Relaxed point defects in GaIn4Na5Mg10Te20 (Pmn21)

Each is one defect in a periodic cell, named by the atoms that it adds and removes. Nearby atoms may have rearranged, and its site needn't be the most stable one. Unless it was free, the lattice is the bulk crystal's, which may come from another functional.

One Te vacancy (Ga4In16Mg40Na20Te79, charge +2), relaxed in r2SCAN+rVV10:
159
Lattice="0 7.8857 -7.5256 0 7.8857 7.5256 47.4054 0 0" pbc="T T T"
Te 23.736 6.313 -4.947
Te 35.683 10.538 -4.86
Te 33.178 6.299 -4.828
Te 42.672 6.324 -4.802
Te 30.689 10.548 -4.845
Te 40.238 10.517 -4.833
Te 21.233 10.571 -4.76
Te 26.148 10.555 -4.82
Te 45.324 10.599 -4.829
Te 4.617 6.044 -4.667
Te -0.002 6.874 -4.694
Te 2.169 10.631 -4.717
Te 14.287 6.113 -4.583
Te 28.425 6.594 -4.615
Te 37.934 6.582 -4.648
Te 16.658 10.617 -4.595
Te 19.011 6.648 -4.531
Te 11.68 10.41 -4.528
Te 6.97 10.427 -4.441
Te 9.444 6.623 -4.339
Mg 40.245 5.235 -3.877
Mg 26.101 5.262 -3.851
Mg 30.782 5.258 -3.854
Mg 35.572 5.251 -3.874
Mg 45.079 5.373 -3.861
Na 33.18 9.158 -3.902
Na 42.759 9.198 -3.906
In 37.933 9.268 -3.863
Mg 2.052 5.268 -3.757
Mg 21.43 5.322 -3.783
Na 14.313 8.952 -3.757
Na 23.735 9.109 -3.841
In 28.434 9.283 -3.845
Ga 47.391 9.393 -3.837
Mg 16.818 5.211 -3.678
Na 4.395 8.843 -3.734
In 19.014 9.327 -3.701
Mg 7.059 5.312 -3.602
Mg 11.85 5.346 -3.553
In 9.332 9.308 -3.418
Mg 5.434 12.345 -3.014
Te 2.908 12.909 -1.297
Te 0.015 1.503 -1.178
Te 0.003 9.519 -1.204
Te 28.409 1.6 -1.054
Te 37.938 1.565 -1.065
Te 30.875 5.24 -1.071
Te 35.436 5.218 -1.093
Te 40.429 5.213 -1.088
Te 45.003 5.207 -1.083
Te 28.407 9.491 -1.056
Te 37.942 9.477 -1.073
Te 30.875 13.129 -1.069
Te 35.431 13.105 -1.093
Te 40.474 13.087 -1.089
Te 2.412 5.243 -0.983
Te 21.583 5.22 -0.994
Te 25.827 5.223 -1.048
Te 16.445 13.121 -0.974
Te 21.583 13.109 -0.958
Te 25.814 13.108 -1.047
Te 45.023 13.131 -0.995
Te 7.115 13.169 -0.964
Te 33.17 1.29 -0.871
Te 18.997 1.603 -0.918
Te 16.573 5.259 -0.888
Te 33.169 9.173 -0.872
Te 42.71 9.157 -0.857
Te 19.006 9.518 -0.92
Te 11.95 13.154 -0.887
Te 23.702 1.09 -0.794
Te 42.705 1.301 -0.842
Te 7.015 5.221 -0.809
Te 11.964 5.266 -0.76
Te 23.702 8.967 -0.81
Te 9.442 1.684 -0.676
Te 4.769 9.214 -0.688
Te 14.211 9.24 -0.68
Te 4.687 1.311 -0.569
Te 9.462 9.403 -0.63
Te 14.255 1.313 -0.472
Na 0.241 14.383 -0.254
Na 37.935 14.464 -0.163
Mg 26.011 2.6 -0.074
Mg 30.83 2.638 -0.104
Mg 35.516 2.619 -0.119
Mg 40.306 2.622 -0.085
Mg 45.039 2.604 -0.114
Ga 23.736 6.425 -0.069
In 33.161 6.482 -0.094
In 42.685 6.459 -0.096
Na 28.368 6.616 -0.133
Na 37.914 6.618 -0.146
Na 47.32 6.741 -0.073
Mg 26.005 10.483 -0.077
Mg 30.831 10.525 -0.105
Mg 35.512 10.507 -0.121
Mg 40.325 10.496 -0.087
Mg 44.993 10.516 -0.075
In 33.161 14.372 -0.093
In 42.685 14.388 -0.062
Na 19.067 14.471 -0.067
Na 28.359 14.497 -0.132
Mg 2.234 2.643 0.018
Mg 21.486 2.599 -0.026
In 4.672 6.496 0.012
Na 19.167 6.656 0.001
Mg 2.306 10.459 -0.02
Mg 21.506 10.487 -0.004
Ga 23.737 14.323 -0.05
In 14.33 6.537 0.065
Mg 16.646 10.542 0.065
Mg 7.071 10.611 0.149
Mg 11.893 10.561 0.138
In 4.83 14.391 0.135
Na 9.519 14.547 0.148
Mg 11.954 2.67 0.226
Mg 16.69 2.674 0.154
In 14.274 14.364 0.185
Mg 6.946 2.671 0.298
Na 9.467 6.535 0.311
Te 23.751 6.296 2.564
Te 33.176 6.301 2.697
Te 42.653 6.284 2.7
Te 35.683 10.543 2.663
Te 40.238 10.52 2.69
Te 26.148 10.552 2.703
Te 30.693 10.551 2.681
Te 45.24 10.618 2.739
Te 4.596 6.45 2.797
Te 16.75 10.522 2.84
Te 2.065 10.561 2.756
Te 21.298 10.601 2.787
Te 14.383 6.5 2.878
Te 28.434 6.598 2.909
Te 37.923 6.588 2.889
Te 47.214 6.865 2.943
Te 19.138 6.633 3.038
Te 7.06 10.524 2.974
Te 11.8 10.566 2.978
Mg 2.078 5.46 3.497
Mg 40.225 5.232 3.65
Na 33.183 9.161 3.625
Na 42.715 9.152 3.647
Mg 35.565 5.247 3.654
Mg 26.115 5.265 3.674
Mg 30.785 5.254 3.674
Na 23.761 9.078 3.708
In 28.438 9.288 3.681
In 37.932 9.277 3.668
Ga 47.304 9.392 3.707
Mg 21.503 5.255 3.784
Mg 44.985 5.283 3.76
Mg 16.822 5.378 3.756
In 19.089 9.318 3.813
Na 4.451 9.216 3.968
Na 14.358 9.269 4.074
Mg 12.968 4.614 4.198
In 9.429 10.056 4.169

One Te vacancy (Ga4In16Mg40Na20Te79, charge +1, atomic moments summing to 0.5 μB), relaxed in r2SCAN+rVV10:
159
Lattice="0 7.8857 -7.5256 0 7.8857 7.5256 47.4054 0 0" pbc="T T T"
Te 23.732 6.304 -4.947
Te 33.18 6.298 -4.816
Te 42.679 6.322 -4.795
Te 35.681 10.539 -4.839
Te 40.232 10.522 -4.82
Te 21.262 10.554 -4.751
Te 26.153 10.562 -4.815
Te 30.695 10.552 -4.834
Te 45.313 10.577 -4.819
Te 4.588 6.147 -4.651
Te 47.388 6.855 -4.683
Te 2.161 10.596 -4.733
Te 14.299 6.228 -4.584
Te 28.427 6.599 -4.604
Te 37.937 6.583 -4.627
Te 16.706 10.597 -4.634
Te 19.021 6.623 -4.505
Te 11.643 10.423 -4.539
Te 7.087 10.668 -4.465
Te 9.408 6.565 -4.294
Mg 40.266 5.242 -3.861
Mg 35.58 5.252 -3.857
Mg 45.104 5.359 -3.862
Na 4.61 8.982 -3.863
Na 33.179 9.155 -3.892
Na 42.764 9.198 -3.88
Mg 2.087 5.267 -3.758
Mg 21.409 5.299 -3.783
Mg 26.085 5.273 -3.84
Mg 30.779 5.262 -3.846
Na 14.27 9.064 -3.758
Na 23.738 9.095 -3.83
In 28.429 9.291 -3.837
In 37.941 9.272 -3.844
Ga 0.003 9.376 -3.84
Mg 6.993 5.106 -3.737
Mg 11.891 5.187 -3.675
Mg 16.756 5.216 -3.697
In 19.013 9.312 -3.707
In 9.299 9.26 -3.457
Mg 5.426 12.397 -2.961
Te 2.895 12.901 -1.312
Te 0.02 1.494 -1.186
Te 0.01 9.524 -1.207
Te 30.88 5.242 -1.06
Te 35.444 5.219 -1.072
Te 40.435 5.221 -1.074
Te 45.003 5.208 -1.077
Te 37.946 9.481 -1.054
Te 30.885 13.124 -1.06
Te 35.438 13.106 -1.07
Te 40.471 13.104 -1.072
Te 28.408 1.604 -1.045
Te 37.941 1.573 -1.049
Te 2.411 5.228 -0.985
Te 21.587 5.225 -0.986
Te 25.83 5.231 -1.039
Te 28.408 9.493 -1.045
Te 21.593 13.109 -0.972
Te 25.83 13.119 -1.037
Te 45.022 13.13 -0.999
Te 33.171 1.292 -0.86
Te 18.999 1.611 -0.931
Te 7.019 5.155 -0.91
Te 16.548 5.244 -0.91
Te 33.173 9.174 -0.859
Te 19.006 9.513 -0.922
Te 16.512 13.133 -0.938
Te 7.097 13.164 -0.905
Te 23.702 1.094 -0.791
Te 42.712 1.31 -0.833
Te 11.93 5.207 -0.838
Te 23.704 8.978 -0.796
Te 4.787 9.167 -0.764
Te 42.718 9.166 -0.834
Te 11.994 13.141 -0.837
Te 9.42 1.498 -0.677
Te 14.208 9.196 -0.694
Te 9.453 9.431 -0.688
Te 4.712 1.319 -0.574
Te 14.219 1.334 -0.502
Na 0.273 14.37 -0.248
Mg 25.992 2.605 -0.074
Mg 30.825 2.637 -0.095
Mg 35.521 2.618 -0.1
Mg 40.328 2.628 -0.078
Mg 45.076 2.602 -0.101
Ga 23.725 6.434 -0.06
In 33.167 6.481 -0.083
In 42.709 6.463 -0.083
Na 28.362 6.616 -0.116
Na 37.932 6.618 -0.133
Na 47.36 6.74 -0.089
Mg 2.375 10.417 -0.054
Mg 25.991 10.491 -0.075
Mg 30.828 10.52 -0.093
Mg 35.519 10.506 -0.099
Mg 40.345 10.507 -0.083
Mg 45.032 10.514 -0.062
Ga 23.728 14.324 -0.052
In 33.166 14.373 -0.081
In 42.711 14.395 -0.056
Na 28.368 14.5 -0.12
Na 37.944 14.471 -0.142
Mg 2.28 2.628 -0.004
Mg 21.458 2.599 -0.016
In 4.733 6.449 -0.034
In 14.256 6.484 0.038
Na 19.105 6.635 -0.019
Mg 16.599 10.521 0.043
Mg 21.472 10.487 0.001
Na 19.081 14.497 -0.035
Mg 16.639 2.659 0.11
In 4.825 14.405 0.14
Mg 11.817 2.61 0.212
Mg 11.894 10.532 0.167
Mg 7.064 10.587 0.195
Na 9.537 14.446 0.229
In 14.303 14.393 0.169
Mg 7.055 2.623 0.285
Na 9.435 6.562 0.255
Te 23.742 6.294 2.572
Te 33.18 6.295 2.708
Te 42.666 6.282 2.712
Te 35.679 10.54 2.687
Te 40.231 10.526 2.699
Te 2.073 10.558 2.734
Te 26.151 10.561 2.71
Te 30.695 10.554 2.693
Te 45.243 10.602 2.747
Te 4.581 6.443 2.759
Te 16.738 10.519 2.826
Te 21.293 10.579 2.789
Te 14.365 6.462 2.863
Te 28.432 6.601 2.923
Te 37.927 6.588 2.902
Te 47.221 6.854 2.929
Te 7.098 10.338 2.936
Te 11.76 10.432 2.933
Te 19.098 6.62 3.027
Mg 2.101 5.434 3.464
Na 33.177 9.153 3.632
Mg 35.576 5.249 3.672
Mg 40.25 5.24 3.666
Mg 26.094 5.273 3.687
Mg 30.78 5.259 3.681
Mg 45.022 5.27 3.749
Na 23.747 9.081 3.706
Na 42.725 9.151 3.651
In 28.428 9.294 3.69
In 37.942 9.279 3.684
Ga 47.338 9.383 3.697
Mg 16.77 5.339 3.791
Mg 21.451 5.257 3.759
In 19.049 9.308 3.8
Na 4.503 9.234 3.945
Na 14.297 9.275 4.03
Mg 12.674 4.764 4.116
In 9.421 10.88 4.455

One Na vacancy (Ga4In16Mg40Na19Te80, charge -1), relaxed in r2SCAN+rVV10:
159
Lattice="0 7.8857 -7.5256 0 7.8857 7.5256 47.4054 0 0" pbc="T T T"
Te 23.704 6.263 -4.91
Te 45.313 10.569 -4.751
Te 4.619 6.282 -4.732
Te 14.202 6.274 -4.705
Te 33.206 6.275 -4.705
Te 42.789 6.282 -4.734
Te 7.131 10.532 -4.735
Te 11.698 10.526 -4.722
Te 16.706 10.53 -4.73
Te 21.261 10.527 -4.74
Te 26.146 10.527 -4.741
Te 30.701 10.53 -4.73
Te 35.709 10.528 -4.722
Te 40.278 10.532 -4.734
Te 2.094 10.569 -4.75
Te 0.002 6.834 -4.606
Te 9.413 6.579 -4.503
Te 18.982 6.57 -4.5
Te 28.426 6.569 -4.5
Te 37.994 6.581 -4.504
Mg 7.008 5.245 -3.775
Mg 11.754 5.249 -3.752
Mg 21.35 5.248 -3.778
Mg 26.058 5.248 -3.778
Mg 40.399 5.245 -3.775
Mg 35.654 5.25 -3.752
Na 14.187 9.144 -3.787
Na 23.705 9.058 -3.784
Na 33.22 9.144 -3.787
Na 4.573 9.161 -3.799
Na 42.835 9.159 -3.801
Mg 16.605 5.245 -3.74
Mg 30.803 5.245 -3.739
Mg 2.175 5.314 -3.667
Mg 45.233 5.317 -3.667
Ga 0.001 9.343 -3.726
In 9.388 9.28 -3.738
In 18.978 9.271 -3.746
In 28.429 9.271 -3.746
In 38.019 9.281 -3.74
Te 0 1.549 -1.21
Te 0.001 9.147 -1.112
Te 2.361 13.049 -1.081
Te 45.044 13.048 -1.081
Te 9.418 1.611 -0.951
Te 18.986 1.614 -0.954
Te 28.422 1.616 -0.954
Te 6.835 5.207 -0.999
Te 21.58 5.218 -0.972
Te 25.831 5.22 -0.973
Te 40.57 5.207 -0.998
Te 11.922 5.254 -0.957
Te 16.512 5.255 -0.951
Te 30.9 5.257 -0.951
Te 35.485 5.255 -0.957
Te 18.987 9.497 -0.954
Te 28.419 9.498 -0.955
Te 6.898 13.138 -0.961
Te 11.938 13.124 -0.969
Te 21.58 13.104 -0.974
Te 25.829 13.104 -0.974
Te 35.469 13.127 -0.967
Te 40.506 13.138 -0.96
Te 37.989 1.612 -0.949
Te 2.132 5.381 -0.877
Te 45.273 5.382 -0.877
Te 9.42 9.482 -0.943
Te 37.986 9.482 -0.945
Te 16.519 13.144 -0.949
Te 30.888 13.145 -0.949
Te 4.61 1.304 -0.758
Te 42.796 1.303 -0.759
Te 4.648 9.179 -0.758
Te 42.758 9.179 -0.759
Te 23.704 1.083 -0.744
Te 14.2 1.309 -0.74
Te 33.206 1.312 -0.74
Te 23.703 8.969 -0.743
Te 14.207 9.198 -0.742
Te 33.201 9.199 -0.741
Na 9.319 6.591 -0.058
Na 38.086 6.592 -0.054
Na -0.001 14.575 -0.057
Mg 6.952 2.617 -0.009
Mg 11.814 2.644 0.018
Mg 16.552 2.643 0.002
Mg 21.424 2.588 -0.004
Mg 25.983 2.589 -0.005
Mg 30.856 2.646 0.003
Mg 35.593 2.645 0.019
Mg 40.455 2.617 -0.008
Mg 2.244 2.734 -0.043
Mg 45.16 2.734 -0.044
Ga 23.705 6.417 -0.019
In 4.515 6.468 -0.028
In 14.201 6.498 0.027
In 33.209 6.501 0.029
In 42.889 6.468 -0.027
Na 19.049 6.616 -0.035
Na 28.364 6.616 -0.036
Mg 2.207 10.454 -0.047
Mg 6.965 10.522 -0.011
Mg 11.816 10.519 0.017
Mg 16.556 10.531 0.002
Mg 21.424 10.474 -0.004
Mg 25.983 10.474 -0.004
Mg 30.851 10.533 0.002
Mg 35.592 10.522 0.019
Mg 40.44 10.521 -0.011
Mg 45.199 10.453 -0.048
Ga 23.704 14.303 -0.02
In 4.552 14.364 -0.003
In 14.204 14.379 0.026
In 33.203 14.382 0.027
In 42.853 14.364 -0.005
Na 9.398 14.508 -0.03
Na 19.054 14.505 -0.032
Na 28.354 14.506 -0.031
Na 38.008 14.508 -0.029
Te 23.705 6.264 2.616
Te 0 6.885 2.694
Te 4.654 6.287 2.773
Te 14.205 6.274 2.82
Te 33.203 6.275 2.821
Te 42.751 6.287 2.774
Te 7.124 10.52 2.787
Te 11.7 10.531 2.803
Te 16.705 10.53 2.796
Te 21.26 10.528 2.786
Te 26.146 10.527 2.786
Te 30.701 10.53 2.796
Te 35.708 10.533 2.804
Te 40.283 10.52 2.787
Te 2.101 10.619 2.765
Te 45.308 10.622 2.763
Te 9.413 6.58 3.003
Te 18.983 6.571 3.023
Te 28.426 6.57 3.022
Te 37.993 6.582 3.007
Mg 2.147 5.35 3.642
Mg 45.259 5.349 3.641
Mg 21.35 5.248 3.746
Mg 26.058 5.248 3.746
Na 14.187 9.143 3.74
Na 23.703 9.058 3.741
Na 33.221 9.146 3.739
Na 4.551 9.157 3.711
Na 42.858 9.157 3.71
Ga 0 9.321 3.674
Mg 16.607 5.245 3.787
Mg 30.8 5.246 3.787
Mg 7.018 5.253 3.778
Mg 11.752 5.25 3.759
Mg 35.655 5.251 3.762
Mg 40.387 5.253 3.779
In 9.39 9.278 3.779
In 18.977 9.271 3.78
In 28.43 9.271 3.78
In 38.018 9.28 3.782

One Mg vacancy (Ga4In16Mg39Na20Te80, charge -2), loosely relaxed in r2SCAN+rVV10:
159
Lattice="0 7.8857 -7.5256 0 7.8857 7.5256 47.4054 0 0" pbc="T T T"
Te 23.696 6.255 -4.897
Te 4.689 6.226 -4.755
Te 7.118 10.53 -4.774
Te 42.763 6.238 -4.738
Te 14.206 6.273 -4.708
Te 33.19 6.275 -4.699
Te 11.683 10.528 -4.725
Te 16.691 10.527 -4.723
Te 21.251 10.522 -4.727
Te 26.139 10.524 -4.729
Te 30.694 10.526 -4.72
Te 35.678 10.533 -4.712
Te 40.248 10.541 -4.734
Te 45.208 10.509 -4.704
Te 9.414 6.596 -4.53
Te 18.975 6.567 -4.494
Te 28.416 6.568 -4.493
Te 37.979 6.589 -4.506
Te 0.065 6.824 -4.546
Na 4.373 9.203 -4.189
Mg 21.328 5.244 -3.77
Mg 26.046 5.245 -3.767
Mg 11.715 5.258 -3.783
Mg 35.656 5.257 -3.758
Mg 45.285 5.293 -3.778
Na 14.138 9.141 -3.784
Na 23.687 9.054 -3.777
Na 33.212 9.136 -3.766
Na 42.775 9.089 -3.791
Ga 0.061 9.405 -3.78
Mg 2.283 5.233 -3.686
Mg 7.022 5.216 -3.722
Mg 16.58 5.241 -3.726
Mg 30.795 5.243 -3.731
Mg 40.393 5.249 -3.734
In 9.333 9.292 -3.739
In 18.953 9.269 -3.737
In 28.422 9.268 -3.738
In 38.004 9.29 -3.737
Te 0.154 1.904 -1.256
Te 0.008 9.359 -1.14
Te 2.464 13.099 -1.065
Te 9.43 1.59 -0.98
Te 2.604 4.845 -0.981
Te 7.016 5.22 -0.958
Te 11.962 5.227 -0.984
Te 21.574 5.22 -0.959
Te 25.822 5.218 -0.96
Te 35.456 5.246 -0.959
Te 45.025 5.213 -0.978
Te 40.48 5.266 -0.958
Te 4.658 9.147 -1.017
Te 6.974 13.048 -1.027
Te 11.941 13.131 -0.974
Te 21.574 13.106 -0.959
Te 25.821 13.104 -0.96
Te 35.463 13.137 -0.954
Te 40.51 13.127 -0.968
Te 45.168 13.23 -0.991
Te 18.982 1.611 -0.945
Te 28.413 1.613 -0.945
Te 37.972 1.614 -0.936
Te 16.529 5.26 -0.942
Te 30.878 5.259 -0.943
Te 9.414 9.486 -0.949
Te 18.979 9.501 -0.945
Te 28.412 9.498 -0.946
Te 37.965 9.503 -0.942
Te 16.519 13.141 -0.942
Te 30.882 13.146 -0.941
Te 42.754 9.232 -0.757
Te 23.695 1.079 -0.735
Te 14.203 1.314 -0.742
Te 33.191 1.315 -0.731
Te 42.755 1.299 -0.722
Te 23.695 8.965 -0.735
Te 14.199 9.199 -0.738
Te 33.189 9.2 -0.727
Te 4.533 1.32 -0.527
Mg 6.91 2.58 -0.072
Na 0.28 6.494 -0.092
In 4.59 6.468 -0.133
Mg 2.351 10.502 -0.113
Mg 45.201 10.595 -0.055
Na 0.282 14.933 -0.074
Mg 11.776 2.63 0.023
Mg 16.528 2.648 0.002
Mg 21.404 2.587 0.01
Mg 25.97 2.586 0.003
Mg 30.847 2.647 0.009
Mg 35.591 2.642 0.032
Mg 45.226 2.585 0.002
Mg 40.453 2.655 -0.012
Ga 23.693 6.416 -0.006
In 14.193 6.497 0.024
In 33.195 6.498 0.034
In 42.831 6.531 0.008
Na 9.424 6.63 -0.023
Na 19.032 6.625 -0.013
Na 28.346 6.62 -0.02
Na 38.013 6.633 -0.013
Mg 6.883 10.467 -0.041
Mg 11.775 10.528 0.016
Mg 16.524 10.533 0.006
Mg 21.403 10.473 0.01
Mg 25.97 10.472 0.003
Mg 30.846 10.534 0.009
Mg 35.586 10.531 0.031
Mg 40.44 10.532 0.005
Ga 23.693 14.302 -0.005
In 4.719 14.412 -0.038
In 14.188 14.386 0.024
In 33.2 14.386 0.034
In 42.857 14.366 -0.002
Na 9.355 14.505 -0.045
Na 19.024 14.503 -0.022
Na 28.347 14.505 -0.024
Na 38.043 14.507 -0.032
Te 1.885 2.779 2.486
Te 23.696 6.257 2.628
Te 4.67 6.445 2.719
Te 2.074 10.567 2.659
Te 45.258 10.592 2.72
Te 14.201 6.282 2.819
Te 33.187 6.28 2.828
Te 42.752 6.318 2.804
Te 7.049 10.491 2.776
Te 11.655 10.538 2.79
Te 16.688 10.523 2.807
Te 21.249 10.523 2.798
Te 26.14 10.524 2.796
Te 30.693 10.527 2.805
Te 35.688 10.536 2.812
Te 40.261 10.523 2.809
Te 0.018 6.835 2.946
Te 9.408 6.572 3.006
Te 18.975 6.566 3.038
Te 28.416 6.568 3.035
Te 37.97 6.578 3.036
Mg 2.29 5.234 3.668
Mg 6.946 5.25 3.721
Mg 45.251 5.269 3.705
Na 23.686 9.056 3.748
Na 14.117 9.155 3.735
Ga 47.382 9.375 3.737
Mg 11.718 5.249 3.75
Mg 16.574 5.244 3.799
Mg 21.329 5.243 3.756
Mg 26.045 5.245 3.76
Mg 30.795 5.242 3.796
Mg 35.644 5.25 3.774
Mg 40.404 5.26 3.78
Na 33.218 9.147 3.753
Na 42.872 9.177 3.773
In 9.318 9.271 3.755
In 18.952 9.268 3.789
In 28.422 9.269 3.789
In 38.007 9.281 3.796
Na 4.44 9.232 4.002

One Mg vacancy (Ga4In16Mg39Na20Te80, charge -1, atomic moments summing to 0.6 μB), relaxed in r2SCAN+rVV10:
159
Lattice="0 7.8857 -7.5256 0 7.8857 7.5256 47.4054 0 0" pbc="T T T"
Te 23.696 6.251 -4.89
Te 7.137 10.476 -4.786
Te 4.697 6.284 -4.744
Te 14.177 6.258 -4.706
Te 33.195 6.283 -4.694
Te 42.739 6.314 -4.739
Te 11.676 10.494 -4.733
Te 16.686 10.523 -4.718
Te 21.251 10.52 -4.723
Te 26.147 10.522 -4.724
Te 30.707 10.525 -4.712
Te 35.708 10.544 -4.721
Te 40.288 10.545 -4.739
Te 45.246 10.618 -4.728
Te 0.028 6.908 -4.641
Te 9.392 6.538 -4.532
Te 18.965 6.565 -4.483
Te 28.42 6.566 -4.482
Te 37.975 6.6 -4.509
Na 4.415 9.248 -4.14
Mg 2.236 5.29 -3.895
Mg 7.022 5.154 -3.791
Mg 11.728 5.229 -3.765
Mg 21.331 5.243 -3.761
Mg 26.047 5.242 -3.757
Mg 35.637 5.26 -3.751
Mg 40.359 5.271 -3.752
Mg 45.235 5.397 -3.819
Na 14.164 9.129 -3.773
Na 23.696 9.051 -3.769
Na 33.225 9.151 -3.765
Na 42.824 9.166 -3.77
Ga 0.057 9.466 -3.826
Mg 16.58 5.235 -3.733
Mg 30.791 5.241 -3.727
In 9.37 9.236 -3.748
In 18.959 9.267 -3.733
In 28.428 9.267 -3.73
In 38.013 9.302 -3.746
Te 0.365 2.09 -1.187
Te 47.4 9.426 -1.18
Te 2.199 4.969 -1.106
Te 9.45 1.505 -0.994
Te 6.89 5.073 -1.016
Te 11.912 5.209 -0.969
Te 21.566 5.223 -0.951
Te 25.822 5.218 -0.952
Te 35.472 5.246 -0.958
Te 40.492 5.284 -0.966
Te 45.046 5.354 -1.015
Te 4.599 8.954 -0.998
Te 9.404 9.411 -0.955
Te 37.998 9.525 -0.951
Te 6.899 12.938 -1.039
Te 2.452 13.057 -0.989
Te 11.92 13.101 -0.983
Te 21.566 13.109 -0.951
Te 25.822 13.103 -0.952
Te 35.469 13.132 -0.954
Te 40.529 13.188 -0.988
Te 18.982 1.608 -0.941
Te 28.424 1.615 -0.936
Te 38.032 1.627 -0.938
Te 16.489 5.243 -0.945
Te 30.887 5.256 -0.937
Te 18.977 9.493 -0.941
Te 28.42 9.5 -0.939
Te 16.496 13.124 -0.942
Te 30.889 13.143 -0.937
Te 45.154 13.256 -0.946
Te 23.7 1.08 -0.73
Te 14.204 1.288 -0.746
Te 33.216 1.315 -0.722
Te 42.867 1.382 -0.748
Te 23.698 8.966 -0.727
Te 14.188 9.177 -0.73
Te 33.206 9.194 -0.722
Te 42.77 9.286 -0.734
Te 4.553 1.285 -0.591
Na 0.262 14.946 -0.172
Mg 6.967 2.445 -0.067
In 4.529 6.249 -0.103
Na 9.317 6.535 -0.06
Mg 6.881 10.328 -0.066
Mg 2.367 10.434 -0.131
Na 9.327 14.4 -0.057
Mg 11.806 2.598 0.005
Mg 16.541 2.631 0.011
Mg 21.414 2.588 0.012
Mg 25.976 2.586 0.01
Mg 30.855 2.644 0.02
Mg 35.611 2.64 0.019
Mg 40.493 2.67 -0.011
Mg 45.278 2.766 -0.013
Ga 23.693 6.416 0.002
In 14.174 6.475 0.031
In 33.195 6.492 0.039
Na 19.012 6.61 -0.014
Na 28.346 6.619 -0.009
In 42.784 6.576 0
Na 37.996 6.652 -0.024
Mg 11.785 10.497 -0.001
Mg 16.534 10.514 0.016
Mg 21.409 10.474 0.011
Mg 25.974 10.471 0.011
Mg 30.849 10.53 0.02
Mg 35.585 10.528 0.024
Mg 40.424 10.592 0.004
Mg 45.183 10.621 -0.027
Ga 23.693 14.302 0.001
In 4.726 14.385 -0.033
In 14.18 14.361 0.025
In 33.195 14.385 0.038
In 42.834 14.446 -0.002
Na 19.014 14.498 -0.013
Na 28.346 14.504 -0.012
Na 38.01 14.511 -0.031
Na 0.089 6.716 0.157
Te 1.944 2.815 2.502
Te 23.696 6.25 2.636
Te 4.639 6.303 2.708
Te 7.045 10.427 2.738
Te 2.205 10.556 2.652
Te 14.177 6.265 2.825
Te 33.196 6.282 2.832
Te 42.748 6.351 2.793
Te 11.643 10.517 2.776
Te 16.679 10.515 2.812
Te 21.247 10.521 2.801
Te 26.148 10.522 2.803
Te 30.705 10.526 2.813
Te 35.711 10.539 2.81
Te 40.282 10.549 2.801
Te 45.331 10.653 2.767
Te 9.389 6.534 2.98
Te 18.965 6.565 3.042
Te 28.42 6.566 3.044
Te 37.978 6.596 3.023
Te 0.038 6.925 3.177
Mg 6.991 5.186 3.7
Mg 11.728 5.218 3.747
Na 14.131 9.146 3.732
In 9.346 9.231 3.736
Na 42.871 9.219 3.731
Mg 2.27 5.22 3.767
Mg 16.58 5.24 3.797
Mg 21.331 5.242 3.765
Mg 26.047 5.242 3.769
Mg 30.792 5.24 3.798
Mg 35.637 5.26 3.779
Mg 40.376 5.271 3.752
Mg 45.194 5.348 3.773
Na 23.693 9.052 3.751
Na 33.222 9.151 3.761
In 18.958 9.266 3.793
In 28.428 9.267 3.797
In 38.015 9.294 3.793
Ga 0.078 9.521 3.762
Na 4.546 9.094 3.944
